Relaxed structures from a DFT study of an O vacancy near the interface of amorphous Al2O3 on bixbyite In2O3(001)

They can include metastable forms and reference structures, such as a clean host or a free molecule. Learned potentials proposed many of the starting structures, and made any amorphous part.

A reaction's end (Al44HIn48O137, charge +1), relaxed in HSE06:
230
Lattice="10.1571 0 0 0 10.1571 0 0 0 26.5713" pbc="T T T"
O 6.451 4.002 0.163
O 1.949 4.499 0.262
O 3.872 9.489 0.356
In 2.681 7.783 0.952
In 7.872 2.695 1.116
In 0.087 4.958 1.079
In 7.615 7.764 1.147
In 0.214 9.843 1.074
In 5.292 0.577 1.246
In 2.713 2.795 1.241
In 5.358 5.439 1.268
O 9.313 1.248 2.097
O 1.198 6.437 2.138
O 6.317 9.1 2.13
O 4.195 4.05 2.238
O 4.01 6.8 2.329
O 1.717 9.175 2.412
O 3.667 1.348 2.549
O 8.744 4.139 2.477
O 6.799 6.351 2.524
O 9.079 8.672 2.472
O 6.5 1.737 2.625
O 1.377 3.638 2.684
In 7.827 0.133 3.319
In 2.656 5.252 3.309
In 0.487 7.767 3.642
In 9.982 2.68 3.673
In 5.524 7.772 3.66
In 4.92 2.688 3.757
In 2.669 0.164 3.985
In 7.799 5.232 4.052
O 1.354 1.71 4.832
O 6.447 3.691 4.82
O 9.115 6.814 4.797
O 4.014 8.736 4.755
O 6.796 9.199 4.849
O 8.751 1.28 4.862
O 3.664 4.149 4.91
O 1.738 6.368 4.875
O 6.325 6.449 5.231
O 1.262 9.119 5.202
O 4.104 1.346 5.275
O 9.212 4.042 5.252
In 0.163 0.507 6.207
In 2.692 2.717 6.214
In 7.785 2.705 6.21
In 5.226 4.911 6.227
In 0.168 5.594 6.204
In 2.682 7.789 6.2
In 7.762 7.788 6.193
In 5.236 9.976 6.192
O 6.348 1.371 7.171
O 1.278 4.063 7.2
O 4.106 6.449 7.202
O 9.191 9.132 7.159
O 6.805 4.13 7.545
O 8.748 6.375 7.543
O 3.652 9.215 7.54
O 1.723 1.298 7.58
O 9.124 1.739 7.629
O 1.352 6.827 7.634
O 6.42 8.765 7.614
O 4.031 3.678 7.672
In 7.765 0.179 8.371
In 2.691 5.26 8.417
In 0.505 2.72 8.741
In 5.58 2.708 8.747
In 4.871 7.811 8.729
In 9.971 7.803 8.724
In 2.686 0.183 9.09
In 7.79 5.246 9.06
O 6.423 6.823 9.809
O 6.8 1.286 9.926
O 4.027 1.749 9.936
O 9.13 3.682 9.861
O 1.338 8.777 9.878
O 8.741 9.231 9.904
O 1.722 4.157 9.971
O 3.637 6.406 9.975
O 1.262 1.391 10.345
O 6.38 4.062 10.28
O 9.219 6.452 10.305
O 4.097 9.168 10.307
In 5.248 5.597 11.216
In 7.756 7.8 11.205
In 5.211 0.539 11.289
In 2.684 2.718 11.319
In 7.79 2.717 11.25
In 0.16 4.913 11.281
In 2.689 7.852 11.295
In 0.126 10.021 11.269
O 4.138 4.076 12.167
O 6.301 9.123 12.197
O 9.174 1.384 12.363
O 1.246 6.465 12.389
O 6.839 6.331 12.536
O 6.419 1.802 12.618
O 8.761 4.135 12.608
O 9.079 8.794 12.602
O 1.7 9.234 12.632
O 1.369 3.692 12.728
O 4.04 6.921 12.716
O 3.608 1.331 12.86
In 7.672 0.123 13.402
In 2.74 5.305 13.407
In 4.924 2.764 13.814
In 5.665 7.635 13.784
In 0.372 7.815 13.789
In 9.982 2.773 13.856
In 7.895 5.295 14.136
In 2.461 0.195 14.264
O 3.797 4.227 14.809
O 8.869 7.029 14.82
O 6.856 8.944 14.87
H 4.074 9.203 15.001
O 0.988 1.534 15.09
O 6.697 3.546 15.066
O 8.604 1.077 15.183
O 5.726 1.243 15.194
O 6.125 6.107 15.214
O 9.31 4.152 15.308
O 2.251 6.338 15.328
O 1.024 9.094 15.308
Al 7.202 1.975 15.773
Al 7.941 8.076 15.933
Al 4.712 0.216 16.132
Al 10.07 0.209 16.066
O 3.24 1.139 16.233
Al 6.034 4.713 16.25
Al 3.071 4.882 16.305
O 1.568 3.888 16.408
Al 1.839 2.114 16.73
Al 10.146 4.71 16.728
Al 1.681 7.09 16.838
O 9.102 9.048 16.892
O 4.631 4.068 17.122
O 0.061 6.432 17.176
O 7.028 7.578 17.344
O 7.459 4.847 17.39
O 0.586 1.068 17.527
O 7.252 2.035 17.537
O 5.518 9.871 17.568
O 2.833 5.998 17.731
O 1.436 8.429 18.001
O 9.732 3.884 18.317
Al 9.814 8.166 18.347
Al 7.965 3.426 18.426
Al 7.579 6.301 18.395
O 2.421 2.777 18.452
Al 4.147 3.194 18.578
Al 5.826 8.261 18.582
Al 6.467 0.797 18.718
O 4.108 7.967 18.951
Al 0.736 0.714 19.273
O 4.961 1.775 19.356
Al 1.079 3.59 19.368
O 6.19 6.568 19.385
O 8.884 6.962 19.431
Al 2.57 8.689 19.351
Al 3.35 6.187 19.467
O 6.796 9.39 19.574
O 9.717 9.544 19.585
O 2.428 0.243 19.743
O 6.901 3.888 19.718
O 4.277 4.535 19.69
O 7.681 1.435 20.013
O 0.292 2.192 20.179
O 1.862 4.876 20.265
O 2.1 7.316 20.321
Al 5.942 5.303 20.605
Al 8.215 9.837 20.65
Al 3.921 0.999 20.778
Al 6.498 2.561 20.932
O 4.29 6.268 21.212
Al 8.566 6.787 21.252
Al 3.704 4.213 21.448
O 3.097 2.464 21.515
Al 9.287 2.27 21.597
O 5.533 1.226 21.73
O 7.315 5.672 21.718
Al 1.661 6.156 21.665
O 5.459 3.942 21.806
O 7.886 8.376 21.785
O 3.726 9.502 21.771
O 9.172 0.533 22.005
O 10.048 6.12 22.003
O 7.771 2.946 22.105
Al 3.987 7.722 22.205
O 0.158 3.4 22.515
O 2.507 4.666 22.695
Al 1.831 2.856 22.83
O 1.487 0.976 22.943
O 2.407 7.345 22.875
Al 6.945 4.236 23.098
Al 2.933 0.006 23.208
Al 6.942 8.311 23.341
Al 0.003 0.08 23.403
Al 9.96 4.965 23.411
Al 5.729 1.197 23.482
O 5.226 7.747 23.482
O 0.121 8.58 23.958
O 6.904 10.037 23.977
O 4.108 0.933 24.121
O 6.166 2.739 24.169
O 8.434 4.691 24.169
O 6.132 5.405 24.168
O 7.958 7.408 24.433
O 1.662 3.147 24.603
O 0.874 5.871 24.556
Al 1.767 7.71 24.555
O 2.505 9.36 24.66
O 9.493 1.066 24.776
Al 4.835 6.356 24.902
Al 2.331 4.864 25.156
Al 7.498 5.837 25.248
O 4.113 4.592 25.295
Al 7.929 0.363 25.377
Al 9.457 7.799 25.402
O 3.146 6.82 25.466
Al 0.472 2.259 25.583
Al 5.268 3.274 25.585
Al 3.229 0.484 25.757
O 6.034 6.726 26.292
O 0.888 8.085 26.328
O 8.622 9.167 26.317
O 4.217 2.013 26.435
O 1.59 1.177 26.537
O 6.947 1.175 26.523
O 8.797 6.362 26.537
O 9.586 3.23 26.561

A reaction's end (Al44HIn48O137, charge +1), relaxed in HSE06:
230
Lattice="10.1571 0 0 0 10.1571 0 0 0 26.5713" pbc="T T T"
O 6.462 4.018 0.139
O 1.944 4.493 0.252
O 3.876 9.489 0.351
In 2.688 7.778 0.939
In 7.876 2.703 1.101
In 0.087 4.968 1.053
In 7.614 7.763 1.139
In 0.217 9.831 1.06
In 5.295 0.578 1.236
In 2.717 2.795 1.228
In 5.356 5.445 1.252
O 9.324 1.248 2.081
O 1.207 6.434 2.128
O 6.324 9.105 2.125
O 4.206 4.05 2.221
O 4.018 6.803 2.329
O 1.729 9.174 2.403
O 3.683 1.354 2.541
O 8.76 4.141 2.462
O 6.805 6.349 2.513
O 9.087 8.669 2.463
O 6.514 1.742 2.615
O 1.397 3.638 2.679
In 7.844 0.139 3.301
In 2.669 5.254 3.293
In 0.508 7.773 3.626
In 4.942 2.698 3.74
In 10.003 2.68 3.651
In 5.543 7.774 3.65
In 2.692 0.168 3.968
In 7.827 5.241 4.034
O 4.044 8.75 4.743
O 8.78 1.284 4.845
O 1.384 1.718 4.817
O 6.475 3.701 4.804
O 9.143 6.82 4.785
O 6.826 9.206 4.84
O 3.693 4.162 4.893
O 1.766 6.377 4.865
O 9.246 4.051 5.234
O 6.361 6.461 5.221
O 1.292 9.125 5.19
O 4.138 1.357 5.263
In 0.199 0.517 6.186
In 2.73 2.728 6.194
In 7.824 2.714 6.185
In 5.262 4.923 6.204
In 0.204 5.601 6.186
In 2.718 7.801 6.181
In 7.8 7.799 6.179
In 5.276 9.992 6.175
O 9.238 9.14 7.148
O 6.396 1.381 7.155
O 1.319 4.077 7.187
O 4.149 6.468 7.182
O 6.857 4.147 7.524
O 8.799 6.39 7.531
O 3.696 9.225 7.525
O 1.766 1.306 7.56
O 9.169 1.752 7.608
O 4.078 3.702 7.647
O 1.399 6.843 7.626
O 6.467 8.784 7.603
In 7.821 0.191 8.352
In 2.74 5.279 8.391
In 0.555 2.724 8.716
In 5.645 2.733 8.713
In 4.92 7.826 8.706
In 10.027 7.817 8.714
In 7.851 5.252 9.041
In 2.744 0.2 9.067
O 9.194 3.685 9.847
O 6.483 6.838 9.777
O 6.884 1.313 9.91
O 4.098 1.769 9.857
O 1.776 4.176 9.95
O 1.398 8.789 9.892
O 8.81 9.25 9.892
O 3.697 6.422 9.958
O 1.329 1.402 10.326
O 6.451 4.071 10.266
O 9.284 6.454 10.293
O 4.153 9.188 10.295
In 5.303 0.572 11.228
In 5.32 5.617 11.179
In 7.823 7.809 11.172
In 7.875 2.732 11.251
In 2.764 2.761 11.251
In 0.213 4.897 11.274
In 2.755 7.864 11.28
In 0.2 10.037 11.269
O 4.206 4.128 12.144
O 6.378 9.142 12.149
O 9.272 1.38 12.384
O 1.316 6.449 12.353
O 6.913 6.327 12.498
O 6.52 1.818 12.616
O 8.852 4.123 12.613
O 9.151 8.794 12.584
O 3.748 1.412 12.668
O 1.446 3.671 12.725
O 4.09 6.956 12.719
O 1.747 9.214 12.702
In 7.739 0.131 13.379
In 2.799 5.319 13.402
In 5.757 7.636 13.732
In 0.403 7.75 13.732
In 5.008 2.825 13.763
In 10.13 2.708 13.902
In 2.901 0.142 14.102
In 7.946 5.258 14.127
O 3.803 4.219 14.798
O 8.908 7.021 14.789
O 6.926 8.948 14.819
O 6.695 3.56 15.059
O 8.671 1.108 15.188
O 5.723 1.254 15.174
O 1.182 1.373 15.164
O 6.186 6.115 15.166
O 9.308 4.049 15.307
O 2.235 6.351 15.349
O 0.925 8.863 15.502
H 1.875 9.048 15.551
Al 7.218 1.982 15.757
Al 7.957 8.058 15.919
Al 10.068 0.245 16.124
Al 6.027 4.75 16.242
Al 4.61 0.491 16.267
Al 3.058 4.883 16.306
O 1.544 3.874 16.381
Al 10.099 4.638 16.745
O 3.572 1.732 16.894
Al 1.849 2.156 16.851
Al 1.561 6.994 16.898
O 9.061 9.084 16.909
O 4.616 4.215 17.136
O 10.102 6.354 17.156
O 7.025 7.562 17.316
O 7.46 4.833 17.371
O 7.221 2.013 17.522
O 5.482 9.86 17.537
O 0.598 1.049 17.573
O 2.706 5.937 17.771
O 1.36 8.366 18.045
O 9.672 3.851 18.342
Al 4.031 3.053 18.423
Al 7.909 3.405 18.424
Al 7.586 6.292 18.377
Al 9.739 8.242 18.406
Al 5.788 8.23 18.545
O 2.244 2.847 18.578
Al 6.422 0.768 18.72
O 4.068 7.934 18.903
Al 0.726 0.752 19.34
O 6.167 6.533 19.338
O 4.941 1.753 19.387
O 8.855 6.988 19.444
Al 2.545 8.656 19.356
Al 0.962 3.631 19.467
Al 3.297 6.111 19.473
O 6.767 9.35 19.547
O 4.193 4.434 19.648
O 9.681 9.589 19.624
O 2.404 0.219 19.747
O 6.866 3.872 19.711
O 7.619 1.404 20.008
O 0.214 2.199 20.249
O 1.789 4.897 20.333
O 2.105 7.311 20.367
Al 5.893 5.267 20.558
Al 8.152 9.844 20.666
Al 3.907 0.978 20.785
Al 6.44 2.54 20.913
O 4.274 6.23 21.173
Al 8.517 6.783 21.263
Al 3.663 4.157 21.414
O 3.062 2.418 21.539
O 5.512 1.193 21.744
Al 9.245 2.259 21.669
O 7.265 5.658 21.694
Al 1.628 6.152 21.701
O 5.419 3.917 21.788
O 7.837 8.372 21.79
O 3.699 9.476 21.768
O 9.11 0.521 22.045
O 10.004 6.119 22.023
O 7.721 2.941 22.093
Al 3.959 7.689 22.171
O 0.131 3.384 22.574
O 2.505 4.631 22.716
Al 1.816 2.831 22.848
O 1.454 0.945 22.941
O 2.4 7.317 22.9
Al 6.896 4.239 23.071
Al 2.91 10.14 23.206
Al 6.902 8.301 23.348
Al 10.136 0.053 23.41
Al 9.919 4.961 23.426
Al 5.704 1.187 23.489
O 5.19 7.732 23.467
O 0.103 8.552 23.956
O 6.873 10.023 23.995
O 4.082 0.914 24.122
O 6.139 2.733 24.163
O 8.389 4.681 24.163
O 6.096 5.401 24.158
O 7.929 7.394 24.43
O 1.68 3.1 24.622
O 0.859 5.84 24.561
Al 1.753 7.7 24.57
O 2.476 9.354 24.669
O 9.484 1.044 24.789
Al 4.808 6.361 24.891
Al 2.319 4.827 25.134
Al 7.462 5.818 25.247
O 4.1 4.596 25.311
Al 7.913 0.351 25.379
Al 9.432 7.782 25.396
O 3.134 6.83 25.482
Al 0.467 2.235 25.588
Al 5.26 3.282 25.578
Al 3.221 0.478 25.752
O 6.017 6.731 26.281
O 0.866 8.069 26.33
O 8.605 9.153 26.313
O 4.216 2.013 26.43
O 1.585 1.162 26.549
O 6.946 1.179 26.524
O 9.586 3.23 26.546
O 8.781 6.349 26.529
